Relaxed structures from a DFT study of these cases:
- Al on Ga's site near the interface of amorphous SiO2 on amorphous InGaZnO4 (model 2)
- Al on Ga's site with added H near the interface of amorphous SiO2 on amorphous InGaZnO4 (model 2)

They can include metastable forms and reference structures, such as a clean host or a free molecule. Learned potentials proposed many of the starting structures, and made any amorphous part.

A periodic cell (AlGa19In20O150Si35Zn20), relaxed in HSE06:
245
Lattice="11 0 0 0 11 0 0 0 26.7144" pbc="T T T"
O 6.949 1.404 0.129
In 8.341 5.689 0.052
In 0.001 9.045 0.083
O 3.533 9.075 0.128
Zn 9.011 1.15 0.209
O 7.225 3.896 0.529
Zn 10.704 3.515 0.628
O 6.722 6.872 0.739
Zn 5.876 0.1 0.939
O 6.821 9.441 0.915
O 9.75 10.559 0.987
Ga 2.547 10.544 1.111
Zn 2.686 7.587 1.233
O 9.788 7.867 1.358
Zn 2.333 2.591 1.739
O 3.984 6.278 1.718
O 4.234 0.032 1.807
O 9.491 2.398 1.75
O 1.47 9.19 1.815
O 0.974 4.087 2.04
O 9.05 5.337 2.062
O 1.637 0.874 2.159
Zn 10.727 6.542 2.342
In 8.517 9.243 2.273
Zn 10.559 0.763 2.432
In 7.9 3.438 2.596
In 5.747 6.669 2.601
O 1.508 6.849 2.949
O 3.513 3.366 2.981
In 2.868 5.287 3.212
O 6.603 2.037 3.397
O 7.476 7.654 3.457
Ga 4.559 10.287 3.49
O 8.931 10.829 3.538
Ga 1.642 8.606 3.642
O 6.762 5.085 3.652
O 3.537 8.781 3.735
Ga 8.499 5.993 3.81
O 6.356 10.213 3.786
In 0.088 3.641 3.852
Zn 4.804 2.425 4.034
O 0.153 1.66 4.226
Zn 1.91 0.843 4.273
Ga 7.365 0.684 4.422
O 9.15 4.063 4.384
O 4.451 6.286 4.426
O 10.084 6.7 4.414
O 3.859 0.647 4.517
O 0.926 10.025 4.622
Zn 10.088 0.119 5.148
O 1.546 4.674 5.098
Zn 6.885 8.697 5.125
Ga 5.737 5.164 5.338
Ga 3.72 7.738 5.466
O 4.559 3.688 5.596
O 1.792 7.804 5.554
O 8.617 1.351 5.652
O 5.028 9.033 5.983
In 0.252 6.369 6.12
O 6.64 6.74 6.139
O 8.309 9.58 6.113
Ga 2.77 3.652 6.151
O 6.16 0.998 6.278
O 2.338 1.847 6.274
In 9.001 3.255 6.396
O 7.039 4.237 6.423
In 4.314 0.091 6.533
Ga 1.102 9.506 6.471
O 0 10.994 6.919
O 3.957 6.7 7.04
O 9.54 5.322 7.1
Zn 7.846 0.394 7.289
Zn 6.146 2.717 7.328
Ga 7.728 5.807 7.331
O 2.7 9.916 7.284
Ga 0.878 1.518 7.409
O 10.851 3.033 7.386
O 10.876 8.344 7.445
Zn 5.552 7.756 7.502
Ga 9.055 8.851 7.583
O 2.817 4.137 7.911
O 8.037 2.284 8.143
O 1.057 6.105 8.17
O 8.218 7.407 8.344
Ga 2.973 5.972 8.383
O 4.417 0.671 8.608
Zn 10.92 4.547 8.604
O 8.371 10.127 8.791
Zn 3.326 2.528 8.893
O 1.641 1.475 9.082
O 5.425 3.17 9.067
O 7.12 5.314 9.073
O 5.42 8.771 9.055
Ga 0.649 7.814 9.231
In 3.551 9.732 9.182
O 2.567 7.729 9.549
Ga 8.607 2.697 9.817
O 4.221 5.759 9.801
Ga 8.677 6.201 9.818
Al 5.666 4.718 9.9
Zn 9.818 10.58 10.041
O 9.462 4.402 10.125
O 0.478 9.562 10.052
O 9.963 1.513 10.177
O 10.305 7.072 10.232
In 7.028 8.992 10.293
In 5.321 1.412 10.404
Ga 0.691 1.988 10.539
O 3.681 2.61 10.87
O 1.036 3.788 10.901
O 7.369 2.145 11.109
Ga 3.688 7.066 11.132
O 3.448 10.547 11.062
O 7.856 7.164 11.175
O 6.074 10.663 11.28
O 8.702 9.75 11.536
O 5.978 4.766 11.647
Ga 2.74 3.883 11.689
In 1.543 10.093 11.748
Zn 10.569 4.679 11.909
O 5.274 7.869 11.877
O 0.905 1.087 12.116
O 3.011 5.654 12.235
In 9.633 7.954 12.244
O 2.683 8.238 12.278
In 7.59 0.394 12.458
Zn 6.912 3.408 12.646
In 4.365 9.638 12.744
O 10.752 6.313 12.832
In 6.665 6.422 12.75
Zn 1.437 7.046 13.178
O 0.285 9.053 13.302
O 6.174 1.86 13.485
O 2.598 3.413 13.463
O 10.324 3.456 13.612
O 8.059 4.724 13.558
O 8.143 7.57 13.826
O 2.425 10.464 13.798
O 8.937 0.673 13.877
In 0.941 2.112 13.888
O 5.59 10.494 14.143
In 3.45 5.084 14.274
O 5.27 6.206 14.4
Si 1.118 9.845 14.484
Si 9.161 4.081 14.584
Si 5.602 0.997 14.74
O 0.145 0.052 15
O 2.157 6.5 15.076
O 4.151 1.533 15.227
Si 9.508 10.947 15.161
O 8.313 3.002 15.448
Si 8.151 8.08 15.358
O 8.981 9.449 15.36
O 4.018 8.221 15.601
O 1.632 2.441 15.734
Si 5.29 7.223 15.696
O 9.851 4.996 15.755
O 6.584 8.143 15.789
O 1.426 8.906 15.754
O 6.587 1.133 16.032
Si 2.515 7.762 16.045
Si 3.158 2.404 16.132
O 3.862 3.98 16.157
O 9.165 0.747 16.512
Si 7.972 1.828 16.494
O 8.816 7.187 16.506
O 5.085 6.209 16.94
Si 9.39 5.807 17.082
Si 4.649 4.735 17.421
O 2.553 7.503 17.621
O 3.176 1.945 17.667
O 5.922 3.885 17.835
O 8.256 5.02 17.922
O 7.944 2.384 18.008
O 10.548 6.168 18.152
O 0.767 0.777 18.413
Si 7.391 3.802 18.514
O 3.652 4.826 18.658
Si 2.037 1.761 18.788
Si 2.581 7.909 19.184
O 1.421 3.173 19.269
O 9.888 9.773 19.256
O 2.996 9.445 19.436
Si 10.876 0.046 19.566
Si 10.86 6.541 19.704
O 1.136 7.52 19.761
O 2.916 1.065 19.96
O 3.652 7.041 20.003
O 7.339 3.841 20.12
Si 3.804 5.453 20.151
O 9.946 1.129 20.351
O 9.704 7.426 20.432
O 0.136 5.141 20.488
Si 2.579 10.589 20.513
Si 9.312 8.989 20.599
O 0.983 10.502 20.627
Si 1.27 3.99 20.657
O 5.259 5.25 20.741
O 2.659 4.744 21.029
O 7.723 9.051 20.962
Si 6.492 4.44 21.364
Si 9.418 0.587 21.791
O 0.997 2.877 21.793
O 9.844 9.977 21.829
O 7.799 0.534 21.9
O 3.226 10.449 21.955
O 7.369 5.458 22.221
Si 7.276 10.008 22.224
O 5.866 3.25 22.251
O 5.686 9.878 22.313
O 10.056 1.518 22.938
Si 4.426 10.599 23
Si 0.471 2.274 23.187
O 4.868 1.103 23.357
O 9.627 4.989 23.404
O 8.813 7.392 23.367
Si 8.262 5.868 23.501
Si 5.3 2.626 23.606
O 7.873 9.722 23.713
O 1.389 1.23 24.035
O 3.949 3.36 24.176
O 0.473 3.489 24.232
O 0.94 6.011 24.298
Si 8.884 8.644 24.392
O 3.926 9.905 24.356
Si 10.777 4.901 24.507
O 6.447 2.798 24.746
O 3.222 7.36 24.798
O 7.53 5.61 24.885
O 10.317 9.139 24.86
Si 2.066 6.388 25.395
Si 4.015 8.661 25.368
O 5.592 8.308 25.471
Si 1.208 1.288 25.66
Si 3.462 3.531 25.705
O 8.172 8.148 25.791
O 2.779 4.977 25.904
O 10.214 4.911 26.046
O 10.787 1.844 26.191
O 2.37 2.393 26.252
O 1.545 10.836 26.27
Si 6.348 2.865 26.365
O 1.324 7.158 26.602
Si 6.757 8.218 26.553
O 4.752 3.166 26.657

A periodic cell (AlGa19In20O150Si35Zn20, charge -1, net moment 1 μB), relaxed in HSE06:
245
Lattice="11 0 0 0 11 0 0 0 26.7144" pbc="T T T"
O 6.945 1.402 0.106
In 8.349 5.703 0.068
In 10.996 9.037 0.077
O 3.521 9.067 0.116
Zn 9.006 1.138 0.202
O 7.222 3.901 0.515
Zn 10.697 3.506 0.63
O 6.718 6.882 0.728
O 6.82 9.453 0.907
Zn 5.885 0.12 0.971
O 9.748 10.547 0.976
Ga 2.539 10.541 1.104
Zn 2.674 7.579 1.237
O 9.77 7.84 1.325
O 9.473 2.384 1.727
O 3.978 6.274 1.71
O 4.226 0.026 1.799
Zn 2.319 2.589 1.757
O 1.458 9.186 1.802
O 0.964 4.072 2.033
O 1.625 0.868 2.143
O 9.041 5.327 2.062
In 8.517 9.23 2.272
Zn 10.546 0.763 2.433
Zn 10.711 6.543 2.358
In 7.895 3.433 2.594
In 5.738 6.676 2.6
O 3.536 3.373 2.949
O 1.504 6.85 2.937
In 2.869 5.286 3.218
O 6.596 2.018 3.368
O 7.473 7.652 3.45
Ga 4.551 10.283 3.487
O 8.929 10.825 3.529
O 6.747 5.081 3.647
Ga 1.635 8.605 3.64
O 3.53 8.776 3.72
Ga 8.487 5.984 3.819
O 6.35 10.209 3.774
In 0.09 3.654 3.87
Zn 4.803 2.423 4.023
O 0.148 1.662 4.216
Zn 1.901 0.839 4.271
Ga 7.358 0.679 4.416
O 9.134 4.063 4.38
O 4.446 6.288 4.429
O 10.075 6.705 4.405
O 3.85 0.65 4.504
O 0.916 10.027 4.616
Zn 10.084 0.122 5.145
O 1.567 4.677 5.095
Zn 6.879 8.694 5.121
Ga 5.734 5.162 5.337
Ga 3.716 7.738 5.467
O 1.792 7.811 5.547
O 8.611 1.352 5.643
O 4.564 3.678 5.591
O 5.02 9.037 5.976
In 0.254 6.365 6.115
O 6.638 6.743 6.14
O 8.302 9.58 6.11
Ga 2.777 3.645 6.153
O 6.154 0.998 6.269
O 2.342 1.838 6.279
In 8.997 3.256 6.395
O 7.032 4.239 6.431
In 4.299 0.102 6.527
Ga 1.097 9.505 6.469
O 10.994 10.995 6.919
O 3.954 6.705 7.048
O 9.532 5.324 7.115
Zn 7.837 0.394 7.281
Zn 6.137 2.716 7.33
Ga 7.719 5.809 7.339
O 2.693 9.919 7.285
Ga 0.878 1.516 7.412
O 10.849 3.031 7.387
O 10.876 8.342 7.45
Zn 5.548 7.766 7.501
Ga 9.056 8.85 7.577
O 2.825 4.13 7.914
O 8.035 2.282 8.142
O 1.063 6.108 8.188
Ga 2.976 5.964 8.388
O 8.211 7.417 8.356
O 4.416 0.674 8.609
Zn 10.914 4.553 8.594
O 8.378 10.134 8.787
Zn 3.329 2.522 8.897
O 1.637 1.474 9.09
O 5.431 3.166 9.081
O 7.116 5.319 9.088
O 5.42 8.774 9.063
Ga 0.656 7.812 9.234
In 3.548 9.734 9.18
O 2.576 7.733 9.566
Ga 8.607 2.702 9.813
O 4.217 5.75 9.813
Ga 8.679 6.204 9.822
Al 5.666 4.715 9.91
Zn 9.84 10.581 10.019
O 9.461 4.406 10.136
O 0.496 9.564 10.056
O 9.958 1.515 10.189
O 10.309 7.077 10.244
In 7.049 9 10.274
In 5.313 1.397 10.413
Ga 0.688 1.994 10.544
O 3.677 2.61 10.879
O 1.036 3.788 10.924
O 7.376 2.151 11.115
Ga 3.685 7.075 11.13
O 3.462 10.563 11.067
O 7.862 7.17 11.184
O 6.09 10.654 11.302
O 8.729 9.759 11.531
Ga 2.744 3.893 11.69
O 5.971 4.766 11.662
In 1.556 10.1 11.756
Zn 10.566 4.691 11.906
O 5.271 7.859 11.89
O 0.899 1.088 12.123
O 3.002 5.667 12.241
In 9.642 7.959 12.24
O 2.688 8.253 12.293
In 7.637 0.41 12.43
Zn 6.909 3.406 12.65
In 6.667 6.428 12.75
In 4.393 9.647 12.731
O 10.752 6.315 12.851
Zn 1.437 7.058 13.175
O 0.291 9.056 13.323
O 6.195 1.845 13.493
O 2.615 3.422 13.472
O 10.325 3.451 13.622
O 8.054 4.719 13.579
O 8.146 7.575 13.836
O 2.423 10.486 13.812
O 8.93 0.669 13.905
In 0.955 2.12 13.885
O 5.569 10.482 14.181
In 3.458 5.103 14.267
O 5.28 6.214 14.418
Si 1.124 9.855 14.496
Si 9.164 4.075 14.591
Si 5.611 0.991 14.744
O 0.148 0.055 15.024
O 2.162 6.508 15.087
O 4.166 1.554 15.229
Si 9.513 10.944 15.181
Si 8.157 8.08 15.366
O 8.995 9.443 15.39
O 8.321 3.001 15.47
O 4.026 8.227 15.627
O 1.639 2.45 15.738
Si 5.299 7.232 15.71
O 9.86 4.99 15.764
O 6.593 8.152 15.809
O 1.438 8.919 15.771
O 6.587 1.13 16.047
Si 3.166 2.42 16.126
Si 2.519 7.768 16.052
O 3.868 3.995 16.163
O 9.165 0.74 16.536
Si 7.974 1.822 16.505
O 8.812 7.177 16.516
O 5.1 6.22 16.96
Si 9.397 5.802 17.085
Si 4.656 4.744 17.424
O 2.55 7.499 17.631
O 3.185 1.954 17.663
O 5.927 3.893 17.844
O 8.273 5.013 17.938
O 7.94 2.377 18.022
O 10.558 6.171 18.151
O 0.772 0.781 18.403
Si 7.395 3.8 18.521
O 3.657 4.832 18.662
Si 2.042 1.768 18.776
Si 2.58 7.911 19.189
O 9.895 9.772 19.243
O 1.422 3.178 19.26
O 2.997 9.447 19.436
Si 10.878 0.05 19.552
Si 10.863 6.543 19.703
O 1.135 7.526 19.771
O 2.917 1.07 19.951
O 3.649 7.044 20.015
O 7.342 3.844 20.127
Si 3.806 5.455 20.154
O 9.944 1.132 20.331
O 9.702 7.428 20.424
O 0.139 5.142 20.486
Si 2.579 10.597 20.507
Si 9.311 8.992 20.585
O 0.983 10.51 20.618
Si 1.271 3.988 20.652
O 5.261 5.255 20.744
O 7.722 9.056 20.942
O 2.661 4.741 21.029
Si 6.49 4.441 21.368
Si 9.412 0.593 21.772
O 0.994 2.868 21.779
O 9.841 9.984 21.811
O 7.793 0.538 21.87
O 3.226 10.459 21.948
O 5.857 3.244 22.239
O 7.362 5.457 22.231
Si 7.273 10.013 22.207
O 5.683 9.878 22.295
O 10.046 1.525 22.917
Si 4.426 10.597 22.996
Si 0.465 2.272 23.176
O 4.877 1.098 23.354
O 9.63 5.005 23.395
O 8.799 7.405 23.352
Si 8.262 5.877 23.505
Si 5.298 2.625 23.602
O 7.876 9.738 23.691
O 1.379 1.224 24.017
O 3.945 3.355 24.162
O 0.468 3.492 24.211
O 0.944 6.008 24.284
O 3.921 9.897 24.342
Si 8.879 8.655 24.381
Si 10.777 4.903 24.502
O 6.451 2.809 24.731
O 3.226 7.354 24.78
O 10.317 9.139 24.843
O 7.542 5.623 24.892
Si 2.069 6.385 25.384
Si 4.011 8.656 25.363
O 5.59 8.315 25.46
Si 1.203 1.283 25.648
Si 3.458 3.524 25.695
O 8.161 8.172 25.775
O 2.781 4.973 25.887
O 10.214 4.906 26.036
O 10.78 1.839 26.167
O 2.366 2.387 26.226
O 1.545 10.831 26.253
Si 6.349 2.868 26.355
Si 6.752 8.231 26.549
O 4.751 3.16 26.637
O 1.326 7.158 26.583

A periodic cell (AlGa19HIn20O150Si35Zn20, charge +1), relaxed in r2SCAN:
246
Lattice="11 0 0 0 11 0 0 0 26.7144" pbc="T T T"
In 0.006 9.041 0.044
In 8.4 5.773 0.064
Zn 9.027 1.17 0.22
O 6.988 1.448 0.177
O 3.543 9.053 0.158
O 7.258 3.949 0.537
Zn 10.741 3.519 0.614
O 6.721 6.903 0.733
O 6.806 9.478 0.897
Zn 5.887 0.153 0.966
O 9.752 10.557 0.975
Ga 2.556 10.515 1.092
Zn 2.674 7.563 1.235
O 9.763 7.824 1.291
Zn 2.375 2.569 1.702
O 3.967 6.245 1.7
O 4.225 0.064 1.804
O 9.557 2.413 1.799
O 1.455 9.178 1.816
O 1.032 4.089 2.021
O 1.615 0.863 2.126
O 9.091 5.344 2.082
In 8.518 9.247 2.235
Zn 10.737 6.547 2.309
Zn 10.565 0.74 2.428
In 7.917 3.459 2.579
In 5.736 6.681 2.576
O 3.516 3.319 3
O 1.496 6.829 2.961
In 2.861 5.251 3.204
O 6.613 2.053 3.39
O 7.482 7.675 3.431
Ga 4.564 10.294 3.48
O 8.966 10.833 3.535
O 6.777 5.096 3.632
Ga 1.625 8.592 3.633
O 3.535 8.781 3.717
O 6.371 10.24 3.739
In 0.097 3.615 3.806
Ga 8.511 6.017 3.812
Zn 4.824 2.421 4.048
Zn 1.927 0.792 4.151
O 0.223 1.655 4.3
Ga 7.391 0.7 4.397
O 9.181 4.082 4.403
O 4.458 6.285 4.424
O 10.07 6.773 4.423
O 3.829 0.653 4.502
O 0.93 10.019 4.62
O 1.57 4.649 5.13
Zn 6.911 8.733 5.053
Zn 10.117 0.121 5.151
Ga 5.767 5.167 5.307
Ga 3.728 7.759 5.436
O 8.636 1.345 5.649
O 4.59 3.691 5.627
O 1.798 7.797 5.555
O 5.046 9.079 5.939
In 0.253 6.342 6.09
O 6.695 6.754 6.089
O 8.287 9.601 6.111
O 6.145 1.018 6.249
Ga 2.807 3.677 6.213
In 9.055 3.244 6.403
O 7.073 4.246 6.391
In 4.255 0.164 6.542
O 2.52 1.851 6.495
Ga 1.111 9.483 6.472
O 0.025 10.985 6.929
O 3.984 6.772 7.042
O 9.581 5.303 7.121
Zn 7.819 0.401 7.27
Zn 6.145 2.74 7.263
Ga 7.774 5.808 7.292
O 2.712 9.866 7.313
Ga 0.928 1.482 7.445
O 10.921 3.015 7.411
Zn 5.649 7.842 7.37
O 10.864 8.337 7.446
Ga 9.05 8.85 7.563
O 2.873 4.207 7.993
O 8.036 2.278 8.128
O 1.045 6.12 8.159
Ga 2.951 6.049 8.338
O 8.213 7.406 8.344
O 4.511 0.548 8.65
Zn 10.976 4.515 8.644
O 8.343 10.121 8.784
Zn 3.34 2.494 8.88
O 5.404 3.156 9.019
O 7.221 5.228 9.032
O 1.695 1.402 9.124
O 5.386 8.467 9.126
Ga 0.62 7.782 9.227
In 3.588 9.67 9.2
H 4.99 6.858 9.425
O 2.572 7.604 9.632
O 4.545 5.986 9.68
Ga 8.633 2.667 9.802
Ga 8.702 6.159 9.813
Al 5.797 4.649 9.871
O 0.489 9.52 10.036
Zn 9.822 10.546 10.022
O 9.983 1.467 10.123
O 9.5 4.362 10.144
O 10.307 7.031 10.256
In 7.063 8.969 10.259
In 5.386 1.389 10.397
Ga 0.695 1.943 10.539
O 3.706 2.535 10.86
O 1.046 3.754 10.863
O 7.389 2.112 11.095
O 3.433 10.412 11.105
O 7.823 7.12 11.151
Ga 3.594 7.09 11.275
O 6.079 10.599 11.258
O 8.727 9.725 11.527
O 6.006 4.703 11.611
Ga 2.734 3.771 11.693
In 1.504 10.054 11.774
Zn 10.583 4.639 11.908
O 5.208 7.839 11.953
O 0.886 1.054 12.126
O 3.11 5.535 12.148
In 9.6 7.917 12.251
O 2.587 8.172 12.421
In 7.563 0.331 12.49
Zn 6.957 3.375 12.647
In 6.645 6.379 12.751
O 10.703 6.263 12.87
In 4.322 9.601 12.857
Zn 1.299 7.074 13.355
O 0.24 9.035 13.353
O 6.152 1.859 13.462
O 2.54 3.379 13.468
O 8.055 4.739 13.527
O 10.311 3.456 13.603
O 8.97 0.721 13.839
O 8.111 7.57 13.812
O 2.407 10.455 13.833
In 0.884 2.07 13.921
O 5.635 10.501 14.152
In 3.418 5.054 14.261
O 5.25 6.161 14.394
Si 1.096 9.836 14.524
Si 9.154 4.107 14.574
Si 5.593 1.018 14.744
O 0.13 0.053 15.025
O 2.122 6.458 15.123
Si 9.481 10.977 15.15
O 4.121 1.516 15.211
Si 8.123 8.095 15.344
O 8.904 9.495 15.314
O 8.286 3.032 15.425
O 3.991 8.2 15.549
O 9.84 5.026 15.742
Si 5.266 7.196 15.682
O 1.603 2.434 15.755
O 6.555 8.123 15.776
O 1.398 8.876 15.778
O 6.568 1.179 16.037
Si 3.136 2.389 16.139
Si 2.504 7.743 16.072
O 3.846 3.963 16.152
O 9.148 0.782 16.497
Si 7.961 1.872 16.497
O 8.84 7.236 16.486
O 5.046 6.204 16.937
Si 9.377 5.84 17.075
Si 4.618 4.726 17.429
O 2.583 7.52 17.647
O 3.167 1.927 17.671
O 5.896 3.887 17.856
O 8.208 5.074 17.887
O 7.957 2.432 18.005
O 10.535 6.176 18.15
O 0.746 0.765 18.412
Si 7.379 3.842 18.517
O 3.61 4.827 18.656
Si 2.015 1.756 18.791
Si 2.576 7.915 19.221
O 1.393 3.175 19.252
O 9.864 9.766 19.264
O 2.993 9.449 19.482
Si 10.852 0.042 19.573
Si 10.841 6.542 19.711
O 1.117 7.526 19.765
O 2.889 1.077 19.977
O 3.636 7.029 20.037
O 7.363 3.877 20.124
Si 3.782 5.436 20.161
O 9.923 1.129 20.359
O 9.677 7.417 20.44
O 0.115 5.137 20.491
Si 2.555 10.604 20.545
Si 9.282 8.982 20.611
O 0.958 10.502 20.642
Si 1.245 3.978 20.652
O 5.244 5.217 20.731
O 2.639 4.721 21.039
O 7.69 9.047 20.97
Si 6.493 4.446 21.372
Si 9.39 0.585 21.802
O 0.968 2.853 21.78
O 9.816 9.972 21.843
O 7.768 0.538 21.902
O 3.186 10.492 21.998
O 7.346 5.48 22.239
Si 7.235 10.013 22.226
O 5.89 3.241 22.259
O 5.644 9.878 22.323
O 10.036 1.507 22.957
Si 4.401 10.616 23.031
Si 0.458 2.26 23.184
O 4.88 1.108 23.402
O 9.622 4.986 23.401
O 8.823 7.405 23.361
Si 8.262 5.881 23.507
Si 5.322 2.634 23.623
O 7.835 9.728 23.717
O 1.389 1.218 24.031
O 3.97 3.379 24.19
O 0.479 3.481 24.23
O 0.942 6.012 24.289
Si 8.877 8.668 24.375
O 3.892 9.924 24.39
Si 10.782 4.895 24.496
O 6.472 2.817 24.766
O 3.217 7.355 24.817
O 10.315 9.179 24.827
O 7.549 5.633 24.908
Si 2.058 6.378 25.401
O 5.591 8.32 25.448
Si 4.01 8.662 25.377
Si 1.216 1.271 25.656
Si 3.476 3.533 25.718
O 8.178 8.174 25.79
O 2.757 4.964 25.927
O 10.238 4.909 26.05
O 10.801 1.838 26.207
O 2.394 2.365 26.258
O 1.543 10.807 26.259
Si 6.375 2.907 26.384
Si 6.751 8.248 26.537
O 1.306 7.15 26.61
O 4.769 3.188 26.682

A periodic cell (AlGa19HIn20O150Si35Zn20, net moment 1 μB), relaxed in r2SCAN:
246
Lattice="11 0 0 0 11 0 0 0 26.7144" pbc="T T T"
In 0 9.025 0.046
In 8.419 5.791 0.097
Zn 9.029 1.152 0.239
O 6.99 1.45 0.168
O 3.533 9.04 0.151
O 7.249 3.956 0.54
Zn 10.735 3.506 0.607
O 6.719 6.909 0.739
O 6.802 9.485 0.903
Zn 5.904 0.174 1.003
O 9.758 10.535 0.987
Ga 2.553 10.508 1.104
Zn 2.664 7.543 1.224
O 9.731 7.787 1.263
Zn 2.368 2.532 1.726
O 3.963 6.223 1.675
O 4.232 0.044 1.807
O 9.543 2.405 1.787
O 1.439 9.163 1.79
O 1.034 4.056 2.001
O 9.086 5.319 2.097
O 1.641 0.832 2.163
In 8.502 9.218 2.25
Zn 10.586 0.718 2.433
Zn 10.704 6.557 2.353
In 7.891 3.431 2.583
In 5.721 6.653 2.583
O 1.491 6.824 2.919
O 3.531 3.298 2.989
In 2.837 5.224 3.164
O 6.6 1.998 3.376
O 7.473 7.638 3.443
Ga 4.561 10.261 3.477
O 8.933 10.811 3.527
O 6.752 5.063 3.644
Ga 1.626 8.584 3.609
O 3.533 8.748 3.695
In 0.053 3.608 3.778
Ga 8.492 5.983 3.835
O 6.362 10.188 3.78
Zn 4.814 2.373 4.057
O 0.161 1.635 4.23
Zn 1.938 0.85 4.281
Ga 7.379 0.662 4.418
O 9.141 4.082 4.405
O 4.437 6.241 4.408
O 10.061 6.76 4.416
O 3.876 0.6 4.55
O 0.896 10.015 4.573
Zn 10.09 0.106 5.12
O 1.53 4.664 5.059
Zn 6.912 8.669 5.099
Ga 5.734 5.131 5.327
Ga 3.704 7.692 5.425
O 1.788 7.784 5.516
O 8.641 1.357 5.638
O 4.568 3.642 5.614
O 5.038 8.976 5.95
Ga 2.759 3.652 6.108
In 0.25 6.317 6.092
O 6.663 6.733 6.12
O 8.306 9.577 6.111
O 2.297 1.856 6.223
O 6.201 0.961 6.299
In 9 3.274 6.403
O 7.019 4.231 6.446
Ga 1.071 9.472 6.392
In 4.397 10.974 6.551
O 10.985 10.979 6.917
O 3.96 6.666 7.023
O 9.527 5.336 7.144
O 2.665 9.895 7.211
Zn 7.912 0.406 7.285
Ga 0.84 1.543 7.326
Zn 6.139 2.691 7.327
O 10.841 3.048 7.433
Ga 7.717 5.811 7.352
Zn 5.532 7.718 7.447
O 10.902 8.335 7.442
Ga 9.093 8.84 7.558
O 2.777 4.14 7.881
O 8.046 2.283 8.139
O 1.051 6.091 8.154
Ga 2.977 5.974 8.396
O 8.201 7.452 8.388
O 4.32 0.749 8.573
Zn 10.966 4.539 8.659
Zn 3.414 2.624 8.835
O 8.486 10.152 8.786
O 1.641 1.392 9.045
O 5.585 8.845 8.965
O 5.458 3.145 9.092
O 7.153 5.313 9.104
Ga 0.715 7.772 9.204
In 2.687 10.469 9.177
H 4.839 8.636 9.541
O 2.584 7.633 9.573
Ga 8.618 2.712 9.81
O 4.245 5.714 9.795
Ga 8.734 6.206 9.826
Al 5.698 4.7 9.913
O 0.738 9.674 9.972
Zn 9.965 10.597 10.004
O 9.996 1.533 10.147
O 9.491 4.422 10.16
O 10.327 7.194 10.238
In 7.252 8.987 10.244
In 5.282 1.337 10.439
Ga 0.716 2.005 10.537
O 3.607 2.569 10.822
O 1.046 3.809 10.835
O 7.395 2.136 11.105
Ga 3.633 7.046 11.117
O 3.473 10.626 11.089
O 7.915 7.151 11.207
O 6.165 10.578 11.275
O 8.883 9.777 11.524
Ga 2.748 3.895 11.665
O 5.965 4.725 11.668
O 5.284 7.816 11.743
Zn 10.581 4.643 11.939
In 1.583 10.08 11.933
O 0.891 1.08 12.106
O 2.98 5.663 12.241
In 9.67 7.932 12.313
O 2.732 8.267 12.349
In 7.694 0.411 12.413
In 4.51 9.603 12.648
Zn 6.925 3.38 12.656
In 6.665 6.399 12.738
O 10.803 6.282 12.847
Zn 1.467 7.053 13.237
O 6.171 1.81 13.442
O 2.594 3.401 13.435
O 0.305 9.019 13.422
O 8.068 4.717 13.548
O 10.331 3.436 13.618
O 8.135 7.563 13.839
O 8.972 0.713 13.9
In 0.958 2.071 13.909
O 2.373 10.537 13.918
O 5.573 10.453 14.174
In 3.445 5.071 14.283
O 5.251 6.247 14.382
Si 9.164 4.073 14.588
Si 1.107 9.854 14.618
Si 5.587 0.977 14.72
O 0.12 0.055 15.107
O 2.156 6.497 15.123
O 4.138 1.544 15.194
Si 9.482 10.963 15.203
Si 8.141 8.082 15.373
O 8.948 9.464 15.357
O 8.297 3.009 15.457
O 1.631 2.482 15.75
Si 5.28 7.237 15.704
O 4.007 8.234 15.655
O 9.854 4.998 15.754
O 6.579 8.151 15.81
O 1.42 8.902 15.875
O 6.554 1.153 16.025
Si 3.164 2.403 16.133
Si 2.517 7.749 16.112
O 3.879 3.974 16.167
Si 7.936 1.843 16.511
O 8.833 7.199 16.514
O 9.113 0.745 16.555
O 5.099 6.202 16.938
Si 9.394 5.809 17.086
Si 4.64 4.742 17.441
O 3.181 1.919 17.662
O 2.575 7.462 17.685
O 5.9 3.895 17.903
O 8.244 5.032 17.916
O 7.918 2.396 18.026
O 10.556 6.159 18.158
O 0.757 0.753 18.4
Si 7.388 3.82 18.543
O 3.616 4.847 18.658
Si 2.026 1.746 18.776
O 1.402 3.161 19.245
Si 2.575 7.893 19.245
O 9.877 9.747 19.254
O 2.995 9.431 19.488
Si 10.859 0.03 19.558
Si 10.847 6.526 19.719
O 1.114 7.519 19.801
O 2.9 1.064 19.961
O 3.631 7.021 20.083
O 7.384 3.864 20.152
Si 3.789 5.426 20.172
O 9.924 1.116 20.339
O 9.672 7.399 20.436
O 0.125 5.119 20.497
Si 2.561 10.597 20.54
Si 9.285 8.968 20.6
O 0.963 10.501 20.635
Si 1.254 3.957 20.65
O 5.255 5.204 20.73
O 2.651 4.692 21.042
O 7.692 9.037 20.955
Si 6.497 4.433 21.386
Si 9.39 0.574 21.782
O 0.974 2.827 21.771
O 9.817 9.961 21.828
O 7.767 0.529 21.872
O 3.19 10.498 21.994
Si 7.234 10.006 22.209
O 5.883 3.223 22.257
O 7.328 5.471 22.27
O 5.643 9.87 22.305
O 10.031 1.496 22.939
Si 4.406 10.605 23.029
Si 0.455 2.243 23.178
O 4.896 1.091 23.412
O 9.618 4.99 23.396
O 8.808 7.407 23.361
Si 8.259 5.881 23.526
Si 5.322 2.623 23.629
O 7.838 9.735 23.698
O 1.382 1.203 24.026
O 3.966 3.361 24.185
O 0.467 3.47 24.213
O 0.947 5.995 24.268
Si 8.869 8.672 24.374
O 3.89 9.905 24.377
Si 10.779 4.888 24.491
O 6.475 2.825 24.762
O 3.223 7.342 24.801
O 10.31 9.176 24.822
O 7.566 5.64 24.935
Si 2.059 6.368 25.384
O 5.588 8.316 25.448
Si 4.006 8.65 25.376
Si 1.215 1.259 25.654
Si 3.471 3.52 25.716
O 8.163 8.198 25.784
O 2.755 4.954 25.909
O 10.241 4.902 26.042
O 10.796 1.824 26.196
O 2.391 2.354 26.245
O 1.547 10.801 26.26
Si 6.378 2.911 26.384
Si 6.743 8.254 26.545
O 1.302 7.145 26.581
O 4.768 3.179 26.673
